Relaxed crystal structures

Cu2HfO4 (R-3m), relaxed in r2SCAN:
{"group": "R-3m", "cell": {"a": 3.211, "c": 29.827}, "sites": [["Cu", "6c", 0, 0, 0.2106], ["Hf", "3a", 0, 0, 0], ["O", "6c", 0, 0, 0.1212], ["O", "6c", 0, 0, 0.3656]]}

Cu2HfO4 (I41/a), relaxed in r2SCAN:
{"group": "I4_1/a", "origin": 2, "cell": {"a": 5.461, "c": 9.441}, "sites": [["Hf", "4b", 0, 0.25, 0.625], ["Cu", "8c", 0, 0, 0], ["O", "16f", 0.3173, 0.0903, 0.0679]]}

Cu2HfO4 (Imma), relaxed in r2SCAN:
{"group": "Imma", "cell": {"a": 6.276, "b": 5.894, "c": 8.681}, "sites": [["Hf", "4d", 0.25, 0.25, 0.75], ["Cu", "4a", 0, 0, 0], ["Cu", "4e", 0, 0.25, 0.4061], ["O", "8h", 0, -0.0206, 0.2696], ["O", "8i", 0.2147, 0.25, -0.0086]]}

Cu2HfO4 (P-1), relaxed in r2SCAN:
{"group": "P-1", "cell": {"a": 17.182, "b": 3.438, "c": 5.339, "alpha": 89.86, "beta": 75.37, "gamma": 90.89}, "sites": [["Hf", "2i", 0.0375, 0.2521, 0.2285], ["Hf", "2i", 0.1885, 0.7845, 0.7763], ["Cu", "2i", 0.2337, 0.4538, 0.2485], ["Cu", "2i", 0.3629, -0.0078, 0.1201], ["Cu", "2i", 0.3639, 0.4934, 0.6201], ["Cu", "1e", 0.5, 0.5, 0], ["Cu", "1f", 0.5, 0, 0.5], ["O", "2i", 0.0606, 0.7579, 0.9317], ["O", "2i", 0.0533, 0.7536, 0.4199], ["O", "2i", 0.1632, 0.2571, 0.0589], ["O", "2i", 0.1757, 0.2772, 0.5798], ["O", "2i", 0.2919, 0.7211, 0.9289], ["O", "2i", 0.2968, 0.7489, 0.4337], ["O", "2i", 0.4312, 0.2343, 0.8109], ["O", "2i", 0.4323, 0.2534, 0.3092]]}

Cu2HfO4 (P-1), relaxed in r2SCAN:
{"group": "P-1", "cell": {"a": 41.388, "b": 3.475, "c": 5.302, "alpha": 89.96, "beta": 88.06, "gamma": 90.37}, "sites": [["Hf", "2i", 0.0294, 0.7522, 0.8127], ["Hf", "2i", 0.0608, 0.2549, 0.3236], ["Hf", "2i", 0.1197, 0.7579, 0.9504], ["Hf", "2i", 0.1507, 0.2591, 0.4614], ["Hf", "2i", 0.2106, 0.7903, 0.107], ["Cu", "2i", 0.2295, 0.4517, 0.6116], ["Cu", "2i", 0.2807, 0.9852, 0.5739], ["Cu", "2i", 0.2811, 0.4856, 0.0749], ["Cu", "2i", 0.3357, 0.4867, 0.5529], ["Cu", "2i", 0.3356, 0.9871, 0.053], ["Cu", "2i", 0.3905, 0.9917, 0.534], ["Cu", "2i", 0.3905, 0.4917, 0.034], ["Cu", "2i", 0.4452, 0.4958, 0.5167], ["Cu", "2i", 0.4452, 0.9958, 0.0167], ["Cu", "1e", 0.5, 0.5, 0], ["Cu", "1f", 0.5, 0, 0.5], ["O", "2i", 0.0213, 0.2516, 0.0966], ["O", "2i", 0.024, 0.2519, 0.6122], ["O", "2i", 0.0689, 0.7553, 0.0398], ["O", "2i", 0.0662, 0.7551, 0.524], ["O", "2i", 0.1115, 0.2595, 0.233], ["O", "2i", 0.114, 0.2573, 0.7503], ["O", "2i", 0.1595, 0.7663, 0.1769], ["O", "2i", 0.1563, 0.7598, 0.6622], ["O", "2i", 0.2008, 0.257, 0.3746], ["O", "2i", 0.2059, 0.2813, 0.9029], ["O", "2i", 0.2522, 0.7221, 0.3318], ["O", "2i", 0.2543, 0.7491, 0.8418], ["O", "2i", 0.3081, 0.2273, 0.3141], ["O", "2i", 0.3085, 0.2423, 0.8128], ["O", "2i", 0.363, 0.7351, 0.2932], ["O", "2i", 0.3631, 0.7444, 0.7934], ["O", "2i", 0.4179, 0.2407, 0.2752], ["O", "2i", 0.4178, 0.2467, 0.7752], ["O", "2i", 0.4726, 0.7456, 0.2583], ["O", "2i", 0.4726, 0.7502, 0.7583]]}

Cu2HfO4 (P-1), relaxed in r2SCAN:
{"group": "P-1", "cell": {"a": 10.95, "b": 5.422, "c": 5.254, "alpha": 89.92, "beta": 79.72, "gamma": 93.64}, "sites": [["Hf", "2i", 0.1226, 0.0646, 0.1252], ["Hf", "2i", 0.1336, 0.4781, 0.6127], ["Cu", "2i", 0.2535, 0.0055, 0.5841], ["Cu", "2i", 0.336, 0.7346, 0.0469], ["Cu", "2i", 0.3931, 0.2637, 0.0385], ["Cu", "1f", 0.5, 0, 0.5], ["Cu", "1h", 0.5, 0.5, 0.5], ["O", "2i", 0.0289, 0.3422, 0.3213], ["O", "2i", 0.0373, 0.1663, 0.8132], ["O", "2i", 0.2032, 0.7801, 0.3359], ["O", "2i", 0.2034, 0.7577, 0.8465], ["O", "2i", 0.2548, 0.2637, 0.3364], ["O", "2i", 0.2611, 0.2604, 0.8406], ["O", "2i", 0.4698, 0.7441, 0.254], ["O", "2i", 0.476, 0.7457, 0.7616]]}

Cu2HfO4 (P2/c), relaxed in r2SCAN:
{"group": "P2/c", "cell": {"a": 5.947, "b": 5.603, "c": 5.745, "beta": 120.63}, "sites": [["Hf", "2f", 0.5, 0.8303, 0.25], ["Cu", "2e", 0, 0.1425, 0.25], ["Cu", "2e", 0, 0.6384, 0.25], ["O", "4g", 0.2688, 0.1009, 0.9281], ["O", "4g", 0.2323, 0.6128, 0.9786]]}

Cu2HfO4 (P21), relaxed in r2SCAN:
{"group": "P2_1", "cell": {"a": 38.59, "b": 3.808, "c": 5.157, "beta": 92.41}, "sites": [["Hf", "2a", 0.0223, 0.3181, 0.2447], ["Hf", "2a", 0.066, 0.8187, 0.7844], ["Hf", "2a", 0.1111, 0.317, 0.2741], ["Hf", "2a", 0.1539, 0.8187, 0.8139], ["Hf", "2a", 0.2005, 0.3321, 0.3075], ["Cu", "2a", 0.227, -0.0594, 0.8276], ["Cu", "2a", 0.2756, 0.4737, 0.7707], ["Cu", "2a", 0.2761, -0.0196, 0.2745], ["Cu", "2a", 0.3318, -0.0276, 0.7546], ["Cu", "2a", 0.3316, 0.4737, 0.2545], ["Cu", "2a", 0.3878, 0.4737, 0.7478], ["Cu", "2a", 0.3878, -0.0261, 0.2478], ["Cu", "2a", 0.4439, -0.0264, 0.7475], ["Cu", "2a", 0.4439, 0.4737, 0.2475], ["Cu", "2a", 0.5, 0.4737, 0.75], ["O", "2a", 0.0221, 0.8114, 0.0625], ["O", "2a", 0.022, 0.6599, 0.576], ["O", "2a", 0.0663, 0.3115, 0.966], ["O", "2a", 0.0665, 0.1595, 0.4525], ["O", "2a", 0.1104, 0.8113, 0.091], ["O", "2a", 0.1104, 0.6603, 0.6043], ["O", "2a", 0.1549, 0.3136, 0.9977], ["O", "2a", 0.1553, 0.1582, 0.4802], ["O", "2a", 0.1987, 0.8167, 0.1283], ["O", "2a", 0.1975, 0.6403, 0.6338], ["O", "2a", 0.2484, 0.2809, 0.0467], ["O", "2a", 0.2468, 0.1701, 0.5326], ["O", "2a", 0.3039, 0.7563, 0.0117], ["O", "2a", 0.3037, 0.6909, 0.5127], ["O", "2a", 0.3598, 0.246, 0.0005], ["O", "2a", 0.3597, 0.2018, 0.5002], ["O", "2a", 0.4158, 0.74, -0.0028], ["O", "2a", 0.4158, 0.7074, 0.4972], ["O", "2a", 0.4719, 0.2374, -0.0014], ["O", "2a", 0.4719, 0.21, 0.4986]]}

Cu2HfO4 (I41/a), relaxed in r2SCAN+rVV10:
{"group": "I4_1/a", "origin": 2, "cell": {"a": 5.443, "c": 9.42}, "sites": [["Hf", "4b", 0, 0.25, 0.625], ["Cu", "8c", 0, 0, 0], ["O", "16f", 0.3175, 0.0911, 0.0678]]}

Cu2HfO4 (P21/c), relaxed in r2SCAN:
{"group": "P2_1/c", "cell": {"a": 23.03, "b": 3.709, "c": 7.363, "beta": 97.07}, "sites": [["Cu", "4e", 0.0337, 0.2525, 0.4049], ["Cu", "4e", 0.1004, 0.7453, 0.2076], ["Cu", "4e", 0.1681, 0.2444, 0.018], ["Cu", "4e", 0.2311, 0.7246, 0.8187], ["Hf", "4e", 0.3218, 0.1579, 0.1146], ["Hf", "4e", 0.4429, 0.6546, 0.1033], ["O", "4e", 0.0335, 0.0587, 0.1545], ["O", "4e", 0.101, 0.5575, 0.9582], ["O", "4e", 0.1669, 0.0647, 0.7667], ["O", "4e", 0.2346, 0.5918, 0.5678], ["O", "4e", 0.2902, 0.1577, 0.3626], ["O", "4e", 0.3562, 0.6594, 0.1809], ["O", "4e", 0.4077, 0.1595, 0.0366], ["O", "4e", 0.4781, 0.6916, 0.8594]]}
